Relaxed structures: I41md TaAs(103) on R-3 Pd20Te7(11-20)

3 cells of TaAs(103) on 1 of Pd20Te7(11-20), with [31-1] along [1-10-1]; the film is strained by −0.8% and −3.1% in the plane and +1.5% along its normal. The learned potential PET-MAD placed the film on the substrate, for up to three pairs of terminations. DFT then relaxed up to 6 Å on each side of the interface, with the rest of the substrate held and the rest of the film rigid, and the same atoms of each slab alone.

The interface (30 As, 40 Pd, 30 Ta and 14 Te atoms), relaxed in r2SCAN+rVV10:
114
Lattice="7.8188 0 0 -2.4112 9.8793 0 0 0 38.4" pbc="T T F"
Te 1.383 3.318 7.092
Pd -0.074 1.157 7.548
Te 5.188 1.668 7.838
Pd 3.034 5.218 7.765
Pd 6.842 3.92 8.017
Pd 1.655 9.185 8.077
Te -1.085 8.837 8.438
Pd 0.271 6.449 8.666
Pd 5.268 6.494 8.834
Pd 2.313 1.481 8.95
Pd 4.472 3.679 9.444
Pd 4.259 9.234 9.356
Te 2.725 7.095 9.473
Pd 1.426 4.114 9.724
Pd -0.429 2.032 10.053
Pd 4.664 1.041 10.434
Te -1.159 4.958 10.52
Pd 0.652 8.72 10.501
Pd -1.824 7.754 11.217
Pd 4 5.608 11.428
Te 2.866 2.91 11.514
Pd 1.159 6.124 11.712
Pd 1.532 0.725 11.826
Pd 3.183 8.274 11.901
Te 6.654 0.815 12.144
Pd 5.305 3.261 12.382
Pd 0.317 3.396 12.352
Te 0.172 8.221 13.037
Pd 4.073 0.567 13.219
Pd -1.311 5.769 13.189
Pd 5.543 9.05 13.731
Pd 2.441 4.426 13.763
Te 3.954 6.569 13.862
Pd 1.446 1.809 14.547
Pd 6.306 1.693 14.663
Te -0.008 4.02 14.959
Pd 5.041 4.184 14.982
Pd 0.676 6.525 15.066
Pd 3.222 8.841 15.259
Pd 0.276 9.339 15.436
Pd 5.774 7.081 15.699
Te 3.789 1.961 15.78
Te 0.029 0.132 16.291
Pd 3.014 5.595 16.329
Te 1.672 7.853 17.125
Pd -0.618 2.744 17.302
Pd 2.164 3.198 17.423
Te 5.379 5.191 17.548
Pd -0.939 8.339 17.841
Pd 0.509 5.516 17.869
Pd 6.032 0.34 18.147
Pd 3.188 0.601 18.128
Pd 4.211 7.562 18.07
Pd 4.715 2.878 18.716
As 0.665 3.586 19.454
As 1.303 0.346 19.668
As -0.337 6.909 19.763
As 4.567 0.929 20.255
Ta 7.021 1.656 20.266
As 3.669 4.452 20.308
Ta 6.23 4.792 20.256
As 2.846 7.615 20.258
Ta 5.374 8.198 20.347
Ta 2.376 2.299 21
Ta 1.484 5.566 21
Ta 0.686 8.887 21.023
As 6.211 3.133 22.24
As 5.4 6.41 22.215
As 4.588 9.741 22.235
As 2.317 0.571 22.934
Ta 4.824 1.083 22.883
As 1.519 3.841 22.919
Ta 4.027 4.346 22.897
As 0.714 7.137 22.938
Ta 3.216 7.657 22.872
Ta 0.131 1.797 23.609
Ta -0.673 5.087 23.606
Ta -1.482 8.377 23.595
As 4.016 2.628 24.84
As 3.212 5.921 24.84
As 2.409 9.215 24.84
As 0.126 0.056 25.54
Ta 2.641 0.571 25.515
As -0.678 3.35 25.54
Ta 1.837 3.864 25.515
As -1.482 6.643 25.54
Ta 1.033 7.157 25.515
Ta 5.768 1.294 26.215
Ta 4.964 4.587 26.215
Ta 4.16 7.88 26.215
As 1.866 2.142 27.485
As 1.062 5.435 27.485
As 0.258 8.728 27.485
Ta 0.436 0.075 28.135
As 4.883 2.828 28.092
Ta -0.368 3.368 28.135
As 4.08 6.121 28.092
Ta -1.171 6.661 28.135
As 3.276 9.414 28.092
Ta 3.496 0.78 29.108
Ta 2.692 4.073 29.108
Ta 1.888 7.367 29.108
As 7.302 1.598 30.062
As 6.498 4.891 30.062
As 5.694 8.184 30.062
Ta 5.162 2.837 30.548
Ta 4.358 6.13 30.548
Ta 3.554 9.423 30.548
Ta 1.48 0.326 30.913
Ta 0.676 3.619 30.913
Ta -0.127 6.913 30.913
As 2.871 2.409 31.368
As 2.067 5.702 31.368
As 1.264 8.996 31.368

The strained slab of I41md TaAs(103) alone (30 As and 30 Ta atoms), relaxed in r2SCAN+rVV10:
60
Lattice="7.8188 0 0 -2.4112 9.8793 0 0 0 25.6" pbc="T T F"
As 1.263 0.32 6.817
As 0.459 3.614 6.817
As -0.345 6.907 6.817
As 4.547 1.071 7.525
As 3.743 4.363 7.525
As 2.939 7.656 7.525
Ta 7.065 1.585 7.788
Ta 6.262 4.879 7.788
Ta 5.458 8.172 7.788
Ta 2.314 2.301 8.265
Ta 1.51 5.594 8.265
Ta 0.707 8.887 8.265
As 6.163 3.119 9.608
As 5.359 6.413 9.608
As 4.555 9.706 9.608
As 2.3 0.559 10.2
Ta 4.79 1.062 10.182
As 1.496 3.852 10.2
Ta 3.986 4.355 10.182
As 0.693 7.145 10.2
Ta 3.182 7.648 10.182
Ta 0.125 1.796 10.909
Ta -0.679 5.09 10.909
Ta -1.482 8.383 10.909
As 4.001 2.627 12.139
As 3.197 5.92 12.139
As 2.393 9.213 12.139
As 0.11 0.055 12.839
Ta 2.625 0.57 12.813
As -0.694 3.348 12.839
Ta 1.821 3.863 12.813
As -1.497 6.641 12.839
Ta 1.018 7.156 12.813
Ta 5.752 1.292 13.514
Ta 4.949 4.585 13.514
Ta 4.145 7.878 13.514
As 1.85 2.141 14.784
As 1.047 5.434 14.784
As 0.243 8.727 14.784
Ta 0.42 0.073 15.434
As 4.868 2.826 15.391
Ta -0.383 3.367 15.434
As 4.064 6.119 15.391
Ta -1.187 6.66 15.434
As 3.26 9.412 15.391
Ta 3.48 0.779 16.407
Ta 2.676 4.072 16.407
Ta 1.873 7.365 16.407
As 7.286 1.597 17.361
As 6.482 4.89 17.361
As 5.679 8.183 17.361
Ta 5.146 2.836 17.847
Ta 4.343 6.129 17.847
Ta 3.539 9.422 17.847
Ta 1.465 0.325 18.212
Ta 0.661 3.618 18.212
Ta -0.143 6.911 18.212
As 2.855 2.408 18.667
As 2.052 5.701 18.667
As 1.248 8.994 18.667

The interface (30 As, 40 Pd, 30 Ta and 14 Te atoms), relaxed in r2SCAN+rVV10:
114
Lattice="7.8188 0 0 -2.4112 9.8793 0 0 0 38.4" pbc="T T F"
Te 5.49 1.684 7.173
Pd 1.626 9.336 7.315
Pd -0.935 4.033 7.414
Te -1.067 9.033 7.893
Pd 5.165 6.435 8.123
Pd 0.083 6.619 8.147
Pd 2.405 1.54 8.35
Pd 4.167 9.136 8.441
Pd 4.318 3.719 8.5
Te 2.654 6.909 8.566
Pd 1.471 4.257 8.88
Pd -0.253 1.819 8.961
Pd 4.792 1.136 9.68
Te -1.17 4.934 9.79
Pd 0.891 8.761 9.81
Pd -1.752 7.901 10.324
Te 2.86 2.949 10.633
Pd 3.959 5.57 10.626
Pd 1.564 0.723 11.031
Pd 1.14 6.125 10.991
Pd 3.312 8.273 11.078
Te 6.73 0.868 11.321
Pd 0.296 3.32 11.49
Pd 5.286 3.235 11.635
Te 0.172 8.221 12.229
Pd 4.133 0.46 12.418
Pd -1.324 5.799 12.428
Pd 2.505 4.42 12.94
Pd 5.526 9.02 12.889
Te 4.046 6.596 13.015
Pd 1.459 1.76 13.661
Pd 6.4 1.496 13.885
Te 0.039 3.955 14.119
Pd 0.74 6.507 14.214
Pd 5.071 4.204 14.259
Pd 3.035 8.689 14.315
Pd 0.094 9.297 14.67
Te 3.893 1.844 14.819
Pd 5.878 7.229 15.01
Pd 3.198 5.981 15.387
Te 5.347 9.737 15.797
Pd 2.233 3.494 15.941
Pd 6.315 2.835 16.322
Te 1.436 7.832 16.399
Pd 5.079 0.367 16.69
Te 5.547 5.356 16.824
Pd 2.177 0.748 17.25
Pd 0.602 5.395 17.197
Pd 3.995 7.883 17.313
Pd -0.829 7.605 17.742
Te 0.563 2.872 17.876
Pd 4.132 2.623 17.979
Pd 3.248 5.343 18.049
Pd -2.282 9.583 18.739
As 4.008 0.509 19.301
As 2.323 7.098 19.521
As 3.056 3.748 19.814
Ta 0.903 5.016 20.094
As 5.539 7.63 20.143
Ta 0.156 8.389 20.146
Ta 1.766 1.649 20.18
As 6.218 4.488 20.177
As 7.022 1.295 20.269
Ta 4.879 2.431 20.944
Ta 4.069 5.755 20.949
Ta 3.319 9.034 20.889
As 0.939 3.291 22.11
As 0.158 6.581 22.071
As -0.651 9.86 22.137
As 4.884 0.681 22.826
Ta 7.399 1.213 22.819
Ta 6.589 4.525 22.782
As 3.276 7.323 22.836
Ta 5.793 7.811 22.785
As 4.085 4.004 22.87
Ta 2.689 1.943 23.499
Ta 1.885 5.246 23.499
Ta 1.077 8.518 23.509
As 6.585 2.78 24.748
As 5.781 6.073 24.748
As 4.978 9.366 24.748
As 2.694 0.208 25.448
Ta 5.209 0.723 25.422
As 1.891 3.501 25.448
Ta 4.406 4.016 25.422
As 1.087 6.794 25.448
Ta 3.602 7.309 25.422
Ta 0.518 1.445 26.123
Ta -0.286 4.738 26.123
Ta -1.089 8.031 26.123
As 4.435 2.294 27.393
As 3.631 5.587 27.393
As 2.827 8.88 27.393
Ta 3.005 0.226 28.042
As -0.367 2.979 28
Ta 2.201 3.519 28.042
As -1.17 6.272 28
Ta 1.397 6.813 28.042
As -1.974 9.565 28
Ta 6.064 0.932 29.015
Ta 5.261 4.225 29.015
Ta 4.457 7.518 29.015
As 2.052 1.75 29.97
As 1.248 5.043 29.97
As 0.444 8.336 29.97
Ta -0.088 2.989 30.455
Ta -0.892 6.282 30.455
Ta -1.696 9.575 30.455
Ta 4.049 0.478 30.82
Ta 3.245 3.771 30.82
Ta 2.442 7.064 30.82
As 5.44 2.561 31.275
As 4.636 5.854 31.275
As 3.832 9.147 31.275

The interface (30 As, 40 Pd, 30 Ta and 14 Te atoms), relaxed in r2SCAN+rVV10:
114
Lattice="7.8188 0 0 -2.4112 9.8793 0 0 0 38.4" pbc="T T F"
Te -0.136 4.087 7.179
Pd 6.239 1.533 7.389
Pd 1.099 1.626 7.602
Pd 1.11 6.403 7.64
Pd 2.878 8.741 7.722
Te 3.704 1.841 7.808
Pd 5.15 4.129 7.979
Pd -1.538 6.748 8.145
Pd 0.204 9.137 8.095
Te 5.364 9.26 8.308
Pd 2.196 3.949 8.696
Pd 3.577 6.273 8.769
Pd -0.512 2.896 9.568
Pd 5.205 0.745 9.834
Te 1.633 7.822 9.884
Pd 2.372 1.218 10.153
Pd 0.309 5.61 10.218
Pd 4.291 3.379 10.503
Te 5.436 5.771 10.463
Pd -0.95 8.36 10.65
Pd 4.128 8.333 10.708
Te 1.405 3.287 11.349
Pd -0.096 0.891 11.552
Pd 2.831 5.53 11.564
Pd 6.732 4.08 12.046
Pd 1.275 9.419 12.056
Te 5.236 1.658 12.245
Pd 0.002 6.564 12.925
Pd 5.023 6.598 12.99
Te -1.394 9.034 13.15
Pd 2.159 1.604 13.293
Pd 3.778 9.223 13.398
Pd 4.302 3.817 13.584
Pd 1.376 4.263 13.816
Te 2.526 6.887 13.854
Pd 7.177 2.143 14.152
Pd 0.754 8.769 14.586
Pd 4.57 1.204 14.949
Te 6.628 4.871 14.869
Pd -1.648 7.604 15.42
Te 2.768 2.949 15.701
Pd 4.054 5.697 15.762
Pd 1.406 0.624 15.914
Pd 1.093 6.048 16.024
Pd 3.008 8.512 16.033
Te 6.652 1.074 16.61
Pd 0.301 3.375 16.595
Te 0.38 8.394 17.139
Pd -1.29 5.556 17.692
Te 4.792 7.533 17.655
Pd 3.532 1.023 17.767
Pd 5.482 3.099 17.791
Pd 2.711 4.472 17.844
Pd 0.385 0.248 18.599
As 3.65 2.881 19.547
As 2.768 6.192 19.527
As 2.063 9.445 19.541
As -0.271 5.444 20.017
Ta 5.823 1.624 20.119
As 0.473 2.233 20.09
Ta 4.973 4.985 20.075
Ta 4.203 8.216 20.233
As -1.075 8.602 20.237
Ta 2.65 0.905 20.877
Ta 1.865 4.206 20.867
Ta 1.088 7.482 20.924
As 5.807 3.385 22.028
As 6.615 0.1 22.103
As 5.014 6.643 22.104
Ta 0.178 2.144 22.741
Ta -0.618 5.43 22.713
As 2.681 2.642 22.788
As 1.886 5.93 22.812
Ta -1.444 8.733 22.781
As 1.074 9.255 22.809
Ta 4.879 1.436 23.46
Ta 4.078 4.696 23.463
Ta 3.263 8.002 23.472
As 0.982 0.583 24.706
As 0.179 3.876 24.706
As -0.625 7.169 24.706
Ta 2.358 2.64 25.38
As 4.873 3.154 25.406
Ta 1.554 5.933 25.38
As 4.069 6.448 25.406
Ta 0.75 9.226 25.38
As 3.265 9.741 25.406
Ta 7.049 1.917 26.081
Ta 6.245 5.211 26.081
Ta 5.442 8.504 26.081
As 3.133 1.069 27.351
As 2.329 4.362 27.351
As 1.525 7.655 27.351
As 0.115 0.383 27.958
Ta 4.562 3.136 28
As -0.689 3.676 27.958
Ta 3.759 6.429 28
As -1.492 6.97 27.958
Ta 2.955 9.722 28
Ta 1.503 2.431 28.973
Ta 0.699 5.724 28.973
Ta -0.105 9.017 28.973
As 5.515 1.613 29.928
As 4.712 4.906 29.928
As 3.908 8.199 29.928
Ta 7.655 0.374 30.413
Ta 6.852 3.667 30.413
Ta 6.048 6.96 30.413
Ta 3.518 2.885 30.779
Ta 2.714 6.178 30.779
Ta 1.911 9.471 30.779
As 2.127 0.802 31.233
As 1.324 4.095 31.233
As 0.52 7.388 31.233
